Relaxed point defects in MgZnO2 (P3m1)

Each is one defect in a periodic cell, named by the atoms that it adds and removes. Nearby atoms may have rearranged, and its site needn't be the most stable one. Unless it was free, the lattice is the bulk crystal's, which may come from another functional.

Mn in place of one Mg atom (Mg17MnO36Zn18, charge +2, atomic moments summing to 2.9 μB), loosely relaxed in r2SCAN:
72
Lattice="9.7831 0 0 4.8916 8.4724 0 0 0 10.2554" pbc="T T T"
Mn 0.043 0.026 0.021
O 9.725 1.808 0.494
O 6.415 7.515 0.491
O 13.222 7.621 0.519
O 3.226 1.86 0.56
O 6.51 1.889 0.564
O 4.894 4.681 0.565
O 8.165 4.715 0.558
O 11.424 4.73 0.555
O 9.809 7.524 0.554
Zn 3.263 1.88 2.544
Zn 6.507 1.889 2.546
Zn 4.898 4.678 2.548
Zn 8.167 4.71 2.547
Zn 11.408 4.719 2.545
Zn 9.798 7.515 2.544
Zn 9.771 1.905 2.6
Zn 6.534 7.508 2.6
Zn 13.068 7.534 2.644
O 0.026 0.014 3.124
O 8.151 2.82 3.133
O 11.399 2.822 3.117
O 6.522 5.646 3.13
O 3.272 5.66 3.12
O 8.147 8.453 3.114
O 11.44 8.463 3.12
O 4.882 2.81 3.156
O 9.788 5.648 3.157
Mg 0.016 0.008 5.114
Mg 6.524 0.005 5.117
Mg 1.637 2.828 5.115
Mg 4.887 2.817 5.135
Mg 8.144 2.827 5.124
Mg 3.269 5.641 5.116
Mg 6.523 5.634 5.121
Mg 9.79 5.65 5.137
Mg 8.162 8.471 5.112
O 3.251 1.874 5.666
O 6.525 1.878 5.667
O 9.785 1.874 5.69
O 4.892 4.706 5.665
O 8.156 4.707 5.668
O 11.427 4.707 5.672
O 6.517 7.533 5.687
O 9.792 7.54 5.673
O 13.071 7.543 5.683
Zn 3.253 1.874 7.638
Zn 6.503 1.882 7.637
Zn 9.775 1.987 7.634
Zn 4.886 4.683 7.634
Zn 8.16 4.707 7.637
Zn 11.421 4.709 7.645
Zn 6.609 7.465 7.631
Zn 9.792 7.529 7.647
Zn 12.977 7.486 7.626
O 4.879 2.812 8.274
O 8.139 2.821 8.276
O 11.409 2.823 8.287
O 6.515 5.633 8.275
O 9.789 5.648 8.259
O 3.276 5.662 8.29
O 8.149 8.463 8.287
O 11.438 8.47 8.291
O 0.037 0.022 8.498
Mg 3.299 0.001 10.25
Mg 1.653 2.855 10.249
Mg 8.086 2.855 10.236
Mg 6.514 5.569 10.236
Mg 9.788 5.647 10.233
Mg 6.511 0.037 10.253
Mg 4.863 2.8 10.252
Mg 3.294 5.609 10.252

Mn in place of one Mg atom (Mg35MnO72Zn36, charge +3, atomic moments summing to 1.9 μB), relaxed in r2SCAN:
144
Lattice="9.7831 -5.6483 -5.1277 0 11.2966 -5.1277 9.7831 5.6483 5.1277" pbc="T T T"
Zn 9.784 1.84 -7.678
Zn 6.484 7.553 -7.677
Zn 13.085 7.554 -7.676
Zn 8.143 4.702 -7.496
Zn 11.424 4.702 -7.494
Zn 9.784 7.542 -7.493
O 9.784 -0.03 -7.082
O 8.151 2.817 -7.126
O 11.417 2.817 -7.126
O 9.784 5.648 -7.077
O 6.514 5.65 -7.125
O 13.053 5.65 -7.125
O 4.865 8.489 -7.081
O 8.147 8.479 -7.126
O 11.42 8.479 -7.125
O 14.704 8.489 -7.081
Mg 6.513 -0.004 -5.097
Mg 9.783 -0.005 -5.105
Mg 13.053 -0.004 -5.098
Mg 4.885 2.82 -5.113
Mg 8.142 2.798 -5.114
Mg 11.424 2.797 -5.114
Mg 14.682 2.82 -5.114
Mg 3.253 5.642 -5.097
Mg 9.783 5.648 -5.059
Mg 16.313 5.643 -5.098
Mg 6.494 5.652 -5.113
Mg 13.072 5.652 -5.113
Mg 4.887 8.475 -5.104
Mg 8.135 8.495 -5.114
Mg 11.431 8.495 -5.113
Mg 14.68 8.475 -5.104
Mg 6.523 11.306 -5.098
Mg 9.783 11.304 -5.113
Mg 13.043 11.306 -5.098
O 9.782 -3.998 -4.6
O 8.161 -0.96 -4.553
O 11.405 -0.96 -4.553
O 6.514 1.876 -4.562
O 9.783 1.878 -4.586
O 13.053 1.876 -4.563
O 4.881 4.703 -4.562
O 8.137 4.698 -4.625
O 11.429 4.698 -4.626
O 14.685 4.703 -4.562
O 3.249 7.547 -4.553
O 6.518 7.533 -4.585
O 9.783 7.549 -4.626
O 13.049 7.534 -4.585
O 16.317 7.547 -4.553
O 4.871 10.357 -4.552
O 8.151 10.366 -4.562
O 11.415 10.366 -4.562
O 14.695 10.358 -4.552
O 1.43 10.472 -4.598
O 18.136 10.472 -4.598
Zn 4.9 -0.928 -2.569
Zn 8.149 -0.902 -2.567
Zn 11.418 -0.902 -2.567
Zn 14.667 -0.927 -2.569
Zn 3.279 1.894 -2.603
Zn 6.516 1.892 -2.578
Zn 9.784 1.895 -2.598
Zn 13.052 1.892 -2.579
Zn 16.289 1.894 -2.603
Zn 1.647 4.708 -2.569
Zn 4.896 4.697 -2.578
Zn 8.142 4.7 -2.633
Zn 11.425 4.7 -2.633
Zn 14.671 4.697 -2.578
Zn 17.921 4.709 -2.568
Zn 3.293 7.508 -2.568
Zn 6.534 7.525 -2.597
Zn 9.783 7.544 -2.633
Zn 13.034 7.525 -2.597
Zn 16.274 7.508 -2.567
Zn 4.928 10.339 -2.567
Zn 14.639 10.34 -2.567
Zn 8.165 10.357 -2.579
Zn 11.403 10.357 -2.578
Zn 6.531 13.165 -2.569
Zn 9.785 13.159 -2.603
Zn 13.038 13.166 -2.568
O 6.513 0.009 -1.95
O 9.783 0.014 -1.967
O 13.054 0.01 -1.95
O 8.153 2.834 -1.99
O 11.416 2.835 -1.99
O 3.264 5.636 -1.951
O 6.531 5.642 -1.99
O 9.783 5.648 -2.043
O 13.036 5.642 -1.99
O 16.303 5.636 -1.95
O 4.904 8.465 -1.967
O 8.163 8.469 -1.989
O 11.404 8.468 -1.99
O 14.663 8.466 -1.967
O 6.536 11.3 -1.951
O 13.032 11.301 -1.95
O 3.234 0.01 -1.93
O 16.333 0.01 -1.93
O 1.625 2.797 -1.93
O 4.883 2.819 -1.947
O 14.685 2.819 -1.947
O 17.942 2.798 -1.93
O 9.784 11.308 -1.947
O 8.175 14.14 -1.93
O 11.394 14.14 -1.93
Mg 9.783 5.648 -0.07
Mn 0 0 0
Mg 3.313 0.051 0.021
Mg 16.253 0.051 0.021
Mg 1.701 2.844 0.021
Mg 4.913 2.836 0.03
Mg 8.159 2.82 -0.02
Mg 11.408 2.819 -0.02
Mg 14.654 2.836 0.03
Mg 17.864 2.844 0.021
Mg 6.522 5.656 -0.02
Mg 13.044 5.655 -0.02
Mg 8.146 8.469 -0.02
Mg 11.42 8.469 -0.02
Mg 9.783 11.273 0.03
Mg 11.396 14.049 0.021
Mg 8.17 14.051 0.021
O 3.271 1.889 0.592
O 6.538 1.895 0.582
O 9.783 1.896 0.563
O 13.029 1.895 0.583
O 16.295 1.888 0.591
O 4.91 4.714 0.582
O 8.173 4.719 0.566
O 11.393 4.719 0.567
O 14.656 4.714 0.582
O 6.534 7.524 0.563
O 9.783 7.507 0.567
O 13.032 7.524 0.562
O 8.156 10.336 0.582
O 11.411 10.336 0.582
O 9.783 13.169 0.591
Zn 8.005 4.622 2.477
Zn 11.561 4.622 2.477
Zn 9.783 7.7 2.478
O 9.784 5.65 3.435

Mn in place of one Mg atom (Mg17MnO36Zn18, charge +3, atomic moments summing to 1.9 μB), relaxed in HSE06:
72
Lattice="9.7831 0 0 4.8916 8.4724 0 0 0 10.2554" pbc="T T T"
O 9.79 1.627 0.483
O 8.165 4.709 0.545
O 11.412 4.71 0.545
O 9.788 7.523 0.545
O 6.309 7.659 0.484
O 13.266 7.655 0.484
O 3.268 1.883 0.559
O 6.525 1.885 0.559
O 4.898 4.704 0.559
Zn 3.284 1.892 2.544
Zn 6.502 1.893 2.544
Zn 4.894 4.678 2.544
Zn 8.178 4.717 2.54
Zn 11.393 4.716 2.541
Zn 9.785 7.502 2.541
Zn 9.785 1.879 2.71
Zn 6.523 7.529 2.708
Zn 13.047 7.529 2.707
O 1.626 2.818 3.11
O 8.162 2.819 3.109
O 3.264 5.653 3.108
O 6.526 5.653 3.107
O 8.149 8.466 3.109
O 11.422 8.467 3.109
O 4.894 2.822 3.164
O 9.786 5.646 3.165
O 4.894 8.47 3.167
Mg 3.283 0.012 5.106
Mg 6.507 0.012 5.106
Mg 1.655 2.833 5.107
Mg 4.895 2.823 5.14
Mg 8.136 2.833 5.107
Mg 3.267 5.623 5.105
Mg 6.524 5.623 5.105
Mg 9.787 5.647 5.145
Mg 4.895 8.47 5.153
O 3.26 1.879 5.669
O 6.532 1.879 5.669
O 9.787 1.879 5.669
O 4.896 4.713 5.669
O 8.149 4.702 5.675
O 11.426 4.702 5.675
O 6.525 7.53 5.669
O 9.788 7.54 5.675
O 13.05 7.53 5.669
Zn 3.274 1.886 7.637
Zn 6.513 1.887 7.637
Zn 9.785 2.071 7.589
Zn 4.894 4.69 7.637
Zn 8.156 4.704 7.646
Zn 11.414 4.704 7.645
Zn 6.694 7.428 7.587
Zn 12.875 7.428 7.586
Zn 9.785 7.528 7.645
O 3.256 0.001 8.297
O 6.531 0.001 8.297
O 1.632 2.814 8.297
O 4.894 2.822 8.278
O 8.156 2.814 8.299
O 3.27 5.649 8.298
O 6.519 5.649 8.299
O 9.786 5.647 8.256
O 0.003 -0.001 8.538
Mg 3.319 0.047 10.243
Mg 6.472 0.049 10.244
Mg 1.704 2.845 10.243
Mg 4.896 2.823 10.249
Mg 8.09 2.846 10.245
Mg 3.281 5.575 10.244
Mg 6.514 5.577 10.246
Mg 9.787 5.647 10.223
Mn 4.894 8.47 10.207

Mn in place of one Mg atom (Mg17MnO36Zn18, charge +2, atomic moments summing to 2.9 μB), relaxed in HSE06:
72
Lattice="9.7831 0 0 4.8916 8.4724 0 0 0 10.2554" pbc="T T T"
Mn 0.04 0.021 0.019
Mg 4.865 2.802 -0.001
O 9.723 1.79 0.485
O 8.166 4.714 0.549
O 11.427 4.727 0.547
O 6.401 7.519 0.486
O 9.808 7.528 0.547
O 13.237 7.631 0.506
O 3.226 1.859 0.553
O 6.511 1.887 0.556
O 4.893 4.683 0.556
Zn 3.259 1.878 2.541
Zn 6.504 1.892 2.542
Zn 4.894 4.678 2.542
Zn 8.167 4.711 2.542
Zn 11.407 4.717 2.541
Zn 9.792 7.513 2.541
Zn 9.769 1.904 2.605
Zn 6.533 7.503 2.61
Zn 13.06 7.534 2.645
O 0.022 0.011 3.121
O 8.15 2.821 3.135
O 11.399 2.822 3.121
O 6.52 5.642 3.134
O 3.27 5.661 3.122
O 8.145 8.453 3.119
O 11.433 8.466 3.121
O 4.878 2.81 3.154
O 9.788 5.647 3.155
Mg 0.018 0.008 5.111
Mg 3.273 -0.001 5.115
Mg 6.523 0.006 5.116
Mg 1.639 2.829 5.116
Mg 4.886 2.816 5.131
Mg 8.142 2.827 5.124
Mg 3.27 5.639 5.117
Mg 6.522 5.632 5.124
Mg 9.79 5.649 5.134
O 3.252 1.874 5.669
O 6.524 1.879 5.67
O 9.786 1.872 5.689
O 4.892 4.704 5.669
O 8.157 4.707 5.671
O 11.427 4.708 5.673
O 6.517 7.534 5.688
O 9.793 7.538 5.673
O 13.073 7.543 5.679
Zn 3.257 1.876 7.645
Zn 6.505 1.885 7.643
Zn 9.779 1.99 7.637
Zn 4.889 4.681 7.642
Zn 8.161 4.709 7.644
Zn 11.421 4.712 7.65
Zn 6.614 7.468 7.635
Zn 9.795 7.53 7.65
Zn 12.978 7.487 7.626
O 4.881 2.812 8.282
O 8.142 2.821 8.278
O 11.412 2.825 8.289
O 6.516 5.636 8.278
O 9.789 5.649 8.266
O 3.277 5.663 8.29
O 8.153 8.464 8.29
O 11.439 8.471 8.29
O 0.038 0.021 8.521
Mg 3.297 0.002 10.247
Mg 6.511 0.039 10.245
Mg 1.653 2.851 10.246
Mg 8.088 2.852 10.233
Mg 3.295 5.609 10.245
Mg 6.513 5.57 10.233
Mg 9.791 5.649 10.235

Mn in place of one Mg atom (Mg17MnO36Zn18, charge +1, atomic moments summing to 3.8 μB), relaxed in HSE06:
72
Lattice="9.7831 0 0 4.8916 8.4724 0 0 0 10.2554" pbc="T T T"
Mg 6.514 0.007 0.004
Mg 4.874 2.812 0.004
Mg 3.265 5.633 0.004
O 9.756 1.861 0.504
O 8.155 4.705 0.548
O 6.492 7.515 0.5
O 3.241 1.868 0.55
O 6.512 1.881 0.552
O 4.887 4.696 0.553
O 11.413 4.708 0.55
O 9.787 7.526 0.55
O 13.07 7.544 0.551
Zn 3.256 1.876 2.537
Zn 6.509 1.879 2.538
Zn 4.885 4.692 2.538
Zn 8.156 4.705 2.537
Zn 11.409 4.708 2.539
Zn 9.786 7.52 2.539
Zn 9.77 1.893 2.559
Zn 6.527 7.51 2.559
Zn 13.031 7.521 2.563
O 0.007 0 3.112
O 4.882 2.815 3.149
O 8.15 2.818 3.142
O 11.399 2.816 3.135
O 6.518 5.645 3.14
O 8.142 8.458 3.134
O 3.261 5.648 3.15
O 9.781 5.643 3.151
O 11.417 8.468 3.151
Mg 0.014 0.003 5.095
Mg 6.531 0.002 5.131
Mg 1.638 2.828 5.12
Mg 4.893 2.821 5.126
Mg 8.151 2.824 5.125
Mg 3.27 5.649 5.131
Mg 6.525 5.641 5.124
Mg 9.79 5.648 5.128
Mg 8.164 8.471 5.119
O 3.261 1.879 5.669
O 6.527 1.883 5.674
O 9.789 1.871 5.684
O 4.897 4.706 5.674
O 8.159 4.707 5.671
O 11.424 4.709 5.677
O 6.52 7.536 5.683
O 9.794 7.533 5.676
O 13.075 7.545 5.697
Zn 3.268 1.882 7.649
Zn 9.792 1.947 7.647
Zn 6.589 7.497 7.645
Zn 6.515 1.885 7.653
Zn 4.894 4.693 7.653
Zn 8.163 4.707 7.65
Zn 11.426 4.716 7.658
Zn 9.802 7.529 7.658
Zn 13.028 7.516 7.662
O 3.275 -0.001 8.277
O 6.547 0.002 8.286
O 1.64 2.829 8.278
O 4.891 2.819 8.283
O 8.154 2.821 8.274
O 6.524 5.643 8.273
O 9.792 5.649 8.275
O 3.279 5.661 8.287
O 0.058 0.025 8.422
Mn 0.037 0.015 10.245
Mg 3.284 0.001 10.243
Mg 1.644 2.838 10.245
Mg 8.111 2.836 10.241
Mg 6.515 5.601 10.239
Mg 9.783 5.645 10.25

Mn in place of one Mg atom (Mg17MnO36Zn18, atomic moments summing to 4.7 μB), relaxed in HSE06:
72
Lattice="9.7831 0 0 4.8916 8.4724 0 0 0 10.2554" pbc="T T T"
Mg 4.896 2.823 -0.001
Mg 9.787 5.647 0.003
O 3.267 1.883 0.547
O 6.526 1.883 0.547
O 4.897 4.705 0.547
O 8.158 4.706 0.548
O 11.418 4.706 0.547
O 9.788 7.53 0.547
O 9.788 1.949 0.575
O 6.585 7.497 0.575
O 12.991 7.496 0.574
Zn 3.263 1.88 2.533
Zn 6.524 1.879 2.533
Zn 4.893 4.703 2.533
Zn 8.154 4.703 2.531
Zn 11.415 4.703 2.53
Zn 9.785 7.528 2.531
Zn 9.785 1.884 2.557
Zn 6.528 7.525 2.557
Zn 13.042 7.525 2.556
O 4.894 2.822 3.148
O 9.786 5.646 3.148
O 3.269 0.002 3.153
O 6.519 0.001 3.153
O 1.64 2.825 3.153
O 8.149 2.824 3.153
O 3.264 5.638 3.153
O 6.524 5.638 3.153
O 4.894 8.469 3.158
Mg 3.27 0.001 5.125
Mg 6.522 0.001 5.124
Mg 1.639 2.826 5.125
Mg 4.896 2.823 5.123
Mg 8.153 2.825 5.125
Mg 3.265 5.641 5.125
Mg 6.527 5.642 5.125
Mg 9.787 5.647 5.124
Mg 4.896 8.47 5.14
O 3.267 1.883 5.677
O 6.526 1.883 5.677
O 9.789 1.89 5.662
O 4.896 4.705 5.677
O 8.158 4.707 5.678
O 11.418 4.707 5.678
O 6.535 7.526 5.662
O 9.788 7.529 5.678
O 13.042 7.526 5.662
Zn 9.785 1.896 7.644
Zn 6.539 7.519 7.645
Zn 13.031 7.519 7.644
Zn 3.263 1.88 7.661
Zn 6.523 1.88 7.661
Zn 4.893 4.703 7.661
Zn 8.156 4.705 7.662
Zn 11.413 4.705 7.662
Zn 9.785 7.526 7.661
O 4.894 8.47 8.193
O 1.633 2.822 8.276
O 4.894 2.822 8.279
O 8.155 2.822 8.276
O 3.263 5.645 8.276
O 6.525 5.645 8.276
O 9.786 5.646 8.28
O 8.155 8.47 8.276
O 11.416 8.47 8.276
Mn 0.004 -0.001 10.253
Mg 3.277 0.002 10.252
Mg 6.515 0.002 10.252
Mg 1.643 2.831 10.252
Mg 8.149 2.831 10.252
Mg 3.262 5.635 10.252
Mg 6.53 5.636 10.252

Fe in place of one Zn atom (FeMg18O36Zn17, atomic moments summing to 1.9 μB), loosely relaxed in r2SCAN:
72
Lattice="9.7831 0 0 4.8916 8.4724 0 0 0 10.2554" pbc="T T T"
Mg 0.004 0.003 0.007
Mg 8.157 2.827 0.012
Mg 11.406 2.821 0.013
Mg 3.261 5.645 0
O 6.518 1.888 0.537
O 4.895 4.709 0.548
O 8.153 4.72 0.535
O 6.532 7.531 0.538
O 9.794 7.537 0.546
O 13.047 7.529 0.54
O 3.261 1.884 0.553
O 9.779 1.879 0.556
O 11.414 4.708 0.552
Zn 3.246 1.883 2.538
Zn 6.518 1.893 2.516
Zn 4.893 4.705 2.531
Zn 8.156 4.738 2.515
Zn 11.41 4.701 2.537
Zn 6.551 7.517 2.517
Zn 9.804 7.534 2.528
Zn 13.055 7.519 2.52
Fe 9.717 1.846 2.572
O 6.544 0.01 3.139
O 4.888 2.821 3.142
O 11.412 2.828 3.146
O 8.124 2.873 3.144
O 3.262 5.645 3.145
O 6.522 5.647 3.149
O 9.788 5.658 3.148
O 4.92 8.423 3.142
O 8.17 8.468 3.145
Mg 3.273 0.004 5.125
Mg 6.538 0.007 5.121
Mg 1.633 2.824 5.117
Mg 4.892 2.826 5.123
Mg 8.152 2.843 5.124
Mg 3.265 5.647 5.124
Mg 6.527 5.652 5.128
Mg 9.794 5.652 5.127
Mg 4.91 8.466 5.123
O 3.263 1.886 5.684
O 6.529 1.891 5.67
O 9.779 1.883 5.661
O 4.897 4.709 5.674
O 8.162 4.72 5.682
O 11.421 4.705 5.684
O 6.538 7.534 5.686
O 9.799 7.538 5.672
O 13.059 7.533 5.672
Zn 9.773 1.881 7.648
Zn 3.254 1.882 7.668
Zn 6.524 1.89 7.654
Zn 4.888 4.705 7.655
Zn 8.155 4.708 7.664
Zn 11.412 4.703 7.667
Zn 6.525 7.535 7.668
Zn 9.79 7.533 7.654
Zn 13.05 7.529 7.656
O 0.002 0.003 8.278
O 6.529 0.005 8.264
O 4.891 2.825 8.271
O 8.153 2.827 8.282
O 11.404 2.82 8.281
O 3.261 5.649 8.274
O 6.519 5.648 8.266
O 9.785 5.654 8.273
O 8.162 8.472 8.274
Mg 6.531 0.006 10.244
Mg 6.519 5.651 10.243
Mg 3.269 0.004 10.252
Mg 4.886 2.827 10.251
Mg 9.789 5.653 10.251

Fe in place of one Zn atom (FeMg18O36Zn17, charge +2, atomic moments summing to 3.8 μB), relaxed in r2SCAN:
72
Lattice="9.7831 0 0 4.8916 8.4724 0 0 0 10.2554" pbc="T T T"
Mg 3.269 0 0.002
Mg 6.524 0 0.001
Mg 4.895 2.828 -0.001
Mg 8.14 2.835 0.004
Mg 3.264 5.65 -0.001
Mg 9.788 5.657 0.003
Mg 4.895 8.458 0.004
O 4.897 4.712 0.539
O 3.263 1.885 0.553
O 6.528 1.885 0.552
O 9.789 1.888 0.643
O 8.159 4.709 0.553
O 11.416 4.707 0.553
O 6.526 7.536 0.553
O 9.788 7.536 0.56
O 13.05 7.536 0.553
Zn 3.295 1.864 2.518
Zn 6.491 1.863 2.518
Zn 4.893 4.707 2.511
Zn 8.153 4.74 2.519
Zn 11.414 4.744 2.519
Zn 6.552 7.513 2.519
Zn 9.784 7.531 2.538
Zn 13.013 7.514 2.519
Fe 9.787 1.886 2.553
O 3.258 0.003 3.148
O 9.784 0.069 3.112
O 4.894 2.829 3.143
O 8.213 2.789 3.113
O 11.358 2.791 3.114
O 3.266 5.647 3.144
O 6.521 5.646 3.145
O 9.784 5.644 3.148
O 6.528 0.003 3.151
Mg 3.269 0.001 5.133
Mg 6.524 0.002 5.136
Mg 1.639 2.83 5.146
Mg 4.896 2.83 5.133
Mg 8.153 2.83 5.143
Mg 3.269 5.649 5.133
Mg 6.522 5.648 5.134
Mg 9.787 5.654 5.134
Mg 4.897 8.469 5.14
O 3.263 1.888 5.673
O 6.531 1.89 5.674
O 9.789 1.885 5.659
O 4.896 4.71 5.688
O 8.156 4.707 5.675
O 11.419 4.707 5.674
O 6.524 7.535 5.674
O 9.788 7.534 5.69
O 13.054 7.535 5.674
Zn 3.261 1.88 7.648
Zn 6.522 1.882 7.648
Zn 9.78 1.88 7.638
Zn 8.154 4.706 7.65
Zn 11.411 4.708 7.649
Zn 6.522 7.531 7.649
Zn 13.044 7.531 7.649
Zn 4.889 4.705 7.657
Zn 9.783 7.53 7.66
O 3.26 0.002 8.267
O 6.526 0.003 8.266
O 9.785 0.01 8.275
O 4.893 2.821 8.266
O 8.162 2.821 8.275
O 11.406 2.82 8.27
O 9.784 5.646 8.269
O 6.526 5.65 8.263
O 13.042 5.651 8.265
Mg 1.651 2.836 10.253
Mg 6.526 5.651 10.253

Fe in place of one Zn atom (FeMg18O36Zn17, charge +4, atomic moments summing to 3.8 μB), relaxed in r2SCAN:
72
Lattice="9.7831 0 0 4.8916 8.4724 0 0 0 10.2554" pbc="T T T"
Mg 3.265 0.005 0.004
Mg 6.518 0.002 0.003
Mg 1.644 2.836 0
Mg 4.891 2.826 0.005
Mg 8.134 2.84 0.005
Mg 6.521 5.651 0.001
Mg 9.785 5.658 0.006
Mg 13.041 5.654 0.004
Mg 4.893 8.45 0.005
O 3.254 1.888 0.562
O 6.527 1.885 0.561
O 4.89 4.71 0.55
O 8.157 4.711 0.558
O 11.411 4.704 0.56
O 6.526 7.536 0.561
O 9.783 7.537 0.562
O 13.045 7.539 0.561
O 9.78 1.88 0.666
Zn 3.294 1.864 2.514
Zn 6.492 1.864 2.513
Zn 4.892 4.708 2.507
Zn 8.155 4.746 2.51
Zn 11.412 4.745 2.511
Zn 6.562 7.509 2.512
Zn 9.786 7.535 2.524
Zn 13.009 7.51 2.513
Fe 9.789 1.885 2.559
O 3.263 0.004 3.148
O 6.528 0.005 3.148
O 9.791 0.086 3.097
O 4.893 2.831 3.139
O 8.23 2.791 3.1
O 11.337 2.784 3.108
O 3.267 5.645 3.142
O 6.52 5.646 3.145
O 9.786 5.652 3.145
Mg 4.897 2.83 5.146
Mg 3.271 5.646 5.148
Mg 9.79 5.656 5.147
Mg 6.53 0.002 5.151
Mg 1.641 2.827 5.16
Mg 8.155 2.828 5.152
Mg 6.526 5.648 5.152
Mg 4.9 8.469 5.153
Mg 8.165 8.471 5.15
O 3.266 1.885 5.676
O 6.532 1.889 5.675
O 9.789 1.883 5.654
O 4.9 4.707 5.693
O 8.162 4.703 5.674
O 11.421 4.704 5.675
O 6.528 7.534 5.677
O 9.796 7.533 5.692
O 13.059 7.531 5.676
Zn 3.26 1.881 7.641
Zn 6.523 1.885 7.641
Zn 9.78 1.877 7.623
Zn 8.156 4.703 7.64
Zn 11.411 4.703 7.64
Zn 6.524 7.531 7.643
Zn 13.048 7.529 7.642
Zn 4.891 4.705 7.653
Zn 9.788 7.53 7.651
O 3.262 0.003 8.258
O 6.528 0.005 8.256
O 9.786 0.011 8.268
O 4.89 2.822 8.259
O 8.164 2.821 8.266
O 11.402 2.819 8.264
O 9.784 5.648 8.258
O 6.527 5.652 8.255
O 13.04 5.651 8.257

Fe in place of one Zn atom (FeMg18O36Zn17, charge -2, atomic moments summing to 3.8 μB), relaxed in r2SCAN:
72
Lattice="9.7831 0 0 4.8916 8.4724 0 0 0 10.2554" pbc="T T T"
Mg 1.628 2.815 -0.001
Mg 4.895 2.822 0.001
Mg 8.165 2.813 0.004
O 9.79 1.853 0.533
O 4.894 4.705 0.544
O 8.158 4.702 0.54
O 11.414 4.704 0.534
O 6.53 7.522 0.529
O 9.785 7.536 0.546
O 13.044 7.524 0.529
O 3.263 1.883 0.551
O 6.528 1.884 0.554
Zn 3.255 1.898 2.542
Zn 6.527 1.897 2.546
Zn 4.892 4.708 2.534
Zn 8.155 4.728 2.53
Zn 11.414 4.736 2.523
Zn 6.546 7.516 2.516
Zn 13.031 7.52 2.516
Zn 9.785 7.55 2.538
Fe 9.793 1.867 2.575
O 4.896 8.434 3.12
O 3.259 0.014 3.151
O 6.531 0.012 3.15
O 4.892 2.828 3.154
O 8.146 2.862 3.17
O 11.425 2.872 3.167
O 6.522 5.648 3.153
O 3.267 5.652 3.151
O 9.785 5.668 3.152
Mg 3.262 0.006 5.124
Mg 6.523 0.006 5.123
Mg 1.639 2.836 5.136
Mg 4.893 2.826 5.127
Mg 8.15 2.833 5.138
Mg 3.262 5.649 5.124
Mg 6.524 5.648 5.125
Mg 9.784 5.655 5.126
Mg 4.894 8.468 5.103
O 3.264 1.886 5.677
O 6.523 1.886 5.679
O 9.787 1.88 5.651
O 4.893 4.708 5.67
O 8.156 4.714 5.681
O 11.413 4.717 5.679
O 6.523 7.533 5.658
O 9.784 7.538 5.67
O 13.047 7.535 5.657
Zn 6.525 7.527 7.65
Zn 13.044 7.53 7.649
Zn 3.264 1.883 7.669
Zn 6.526 1.883 7.673
Zn 9.787 1.878 7.65
Zn 4.894 4.703 7.661
Zn 8.157 4.704 7.674
Zn 11.413 4.706 7.67
Zn 9.785 7.532 7.663
O 1.63 2.822 8.278
O 4.895 2.824 8.284
O 8.163 2.82 8.281
O 3.266 5.649 8.27
O 6.525 5.647 8.273
O 9.786 5.652 8.281
O 4.895 8.468 8.261
O 8.153 8.471 8.274
O 11.418 8.471 8.277
Mg 3.264 0.003 10.246
Mg 6.524 0.003 10.25
Mg 3.263 5.642 10.241
Mg 6.526 5.639 10.244
Mg 4.896 8.454 10.231
Mg 9.784 5.653 10.252

Fe in place of one Zn atom (FeMg18O36Zn17, charge +3, atomic moments summing to 4.8 μB), loosely relaxed in r2SCAN:
72
Lattice="9.7831 0 0 4.8916 8.4724 0 0 0 10.2554" pbc="T T T"
Mg 8.137 2.828 0
Mg 6.519 5.646 -0.001
Mg 9.777 5.652 0.001
Mg 4.885 8.452 0
Mg 8.152 8.465 0.002
Mg 11.404 8.466 0.002
O 4.888 4.704 0.546
O 3.255 1.879 0.558
O 6.526 1.879 0.561
O 8.152 4.699 0.561
O 11.407 4.702 0.558
O 6.515 7.533 0.56
O 9.78 7.528 0.569
O 13.042 7.533 0.561
O 9.789 1.883 0.656
Zn 3.289 1.863 2.512
Zn 6.491 1.86 2.519
Zn 4.884 4.7 2.507
Zn 8.148 4.733 2.515
Zn 11.411 4.739 2.511
Zn 6.542 7.51 2.515
Zn 9.776 7.526 2.536
Zn 13.01 7.511 2.518
Fe 9.79 1.886 2.56
O 3.251 0.001 3.146
O 9.776 0.069 3.109
O 4.888 2.825 3.143
O 8.213 2.782 3.11
O 11.348 2.786 3.106
O 3.26 5.641 3.142
O 6.514 5.641 3.145
O 9.78 5.639 3.147
O 11.41 8.469 3.149
Mg 4.886 2.823 5.147
Mg 9.776 5.647 5.147
Mg 13.039 5.643 5.146
Mg 8.146 8.467 5.147
Mg 11.404 8.468 5.149
Mg 14.664 8.461 5.148
Mg 1.63 2.824 5.155
Mg 8.139 2.822 5.15
Mg 6.511 5.642 5.151
O 9.777 1.879 5.646
O 3.252 1.881 5.669
O 6.519 1.882 5.673
O 4.883 4.703 5.684
O 8.146 4.697 5.671
O 11.407 4.7 5.669
O 6.509 7.529 5.67
O 9.775 7.528 5.683
O 13.041 7.528 5.673
Zn 3.24 1.868 7.639
Zn 6.499 1.868 7.643
Zn 9.763 1.87 7.621
Zn 4.866 4.691 7.65
Zn 8.13 4.694 7.641
Zn 11.391 4.695 7.64
Zn 6.499 7.517 7.642
Zn 9.759 7.517 7.649
Zn 13.019 7.518 7.643
O 9.765 0.002 8.266
O 4.873 2.809 8.262
O 8.146 2.808 8.266
O 11.389 2.809 8.265
O 6.505 5.638 8.262
O 9.765 5.635 8.262
O 13.024 5.638 8.261
O 8.131 8.463 8.263
O 11.395 8.463 8.263
Mg 1.646 2.832 10.25
Mg 4.89 2.818 10.254
Mg 13.039 5.647 10.253
